Relaxed crystal structures

InTaO4 (C2/c), relaxed in r2SCAN:
{"group": "I2/a", "cell": {"a": 5.128, "b": 11.148, "c": 4.924, "beta": 92.5}, "sites": [["In", "4e", 0.25, 0.1033, 0], ["Ta", "4e", 0.25, 0.652, 0], ["O", "8f", 0.4255, 0.5461, 0.2441], ["O", "8f", 0.0152, 0.7106, 0.2747]]}

InTaO4 (P21212), relaxed in r2SCAN:
{"group": "P2_12_12", "cell": {"a": 5.163, "b": 4.8, "c": 5.88}, "sites": [["Ta", "2a", 0, 0, 0.9122], ["In", "2b", 0, 0.5, 0.4322], ["O", "4c", 0.1836, 0.2568, 0.1203], ["O", "4c", 0.3367, 0.7147, 0.341]]}
